Relaxed structures: R3m MoS2(0001) on P63mc CdSe(10-10)

7 cells of MoS2(0001) on 2 of CdSe(10-10), with [5-4-10] along [1-21-3]; the film is strained by +3.0% and −3.2% in the plane and +0.6% along its normal. The learned potential PET-MAD placed the film on the substrate, for up to three pairs of terminations. DFT then relaxed up to 6 Å on each side of the interface, with the rest of the substrate held and the rest of the film rigid, and the same atoms of each slab alone.

The strained slab of R3m MoS2(0001) alone (28 Mo and 56 S atoms), relaxed in r2SCAN+rVV10:
84
Lattice="4.3285 7.0487 0 -4.3285 7.0487 0 0 0 35.84" pbc="T T F"
S 1.42 3.32 7.095
S -1.054 5.335 7.096
S 2.038 6.342 7.095
S -3.527 7.348 7.095
S -0.435 8.355 7.095
S 2.656 9.362 7.095
S 0.183 11.376 7.095
Mo -0.424 3.646 8.651
Mo 2.667 4.653 8.651
Mo -2.898 5.66 8.651
Mo 0.194 6.666 8.651
Mo 3.286 7.673 8.651
Mo -2.28 8.68 8.651
Mo 0.812 9.687 8.651
S 1.417 3.322 10.206
S -1.056 5.335 10.206
S 2.036 6.342 10.206
S -3.529 7.349 10.206
S -0.438 8.357 10.206
S 2.654 9.363 10.206
S 0.18 11.377 10.206
S 0.143 2.035 13.248
S -2.33 4.049 13.248
S 0.762 5.056 13.248
S -1.712 7.07 13.248
S 1.38 8.076 13.248
S -1.093 10.09 13.248
S -0.475 13.111 13.248
Mo 1.394 3.367 14.804
Mo -1.079 5.381 14.804
Mo 2.012 6.388 14.804
Mo -3.553 7.395 14.804
Mo -0.461 8.402 14.804
Mo 2.631 9.409 14.804
Mo 0.157 11.423 14.804
S 0.146 2.034 16.36
S -2.327 4.048 16.36
S 0.765 5.055 16.36
S -1.709 7.069 16.36
S 1.383 8.076 16.36
S -1.09 10.09 16.36
S -0.472 13.111 16.36
S -0.475 3.713 19.486
S 2.617 4.72 19.486
S -2.948 5.727 19.486
S 0.143 6.734 19.486
S 3.235 7.741 19.486
S -2.33 8.748 19.486
S 0.762 9.755 19.486
Mo 0.157 2.025 21.043
Mo -2.316 4.038 21.043
Mo 0.776 5.045 21.043
Mo -1.698 7.059 21.043
Mo 1.394 8.066 21.043
Mo -1.079 10.08 21.043
Mo -0.461 13.101 21.043
S -0.472 3.712 22.599
S 2.62 4.719 22.599
S -2.946 5.726 22.599
S 0.146 6.733 22.599
S 3.238 7.74 22.599
S -2.327 8.747 22.599
S 0.765 9.754 22.599
S 1.336 3.436 25.635
S -1.137 5.45 25.635
S 1.955 6.457 25.635
S -3.61 7.464 25.635
S -0.518 8.471 25.635
S 2.573 9.477 25.635
S 0.1 11.491 25.635
Mo -0.505 3.76 27.189
Mo 2.587 4.766 27.189
Mo -2.979 5.774 27.189
Mo 0.113 6.78 27.189
Mo 3.205 7.787 27.189
Mo -2.36 8.794 27.189
Mo 0.732 9.801 27.189
S 1.339 3.434 28.745
S -1.135 5.448 28.745
S 1.957 6.455 28.745
S -3.608 7.462 28.745
S -0.516 8.469 28.745
S 2.575 9.476 28.745
S 0.102 11.49 28.745
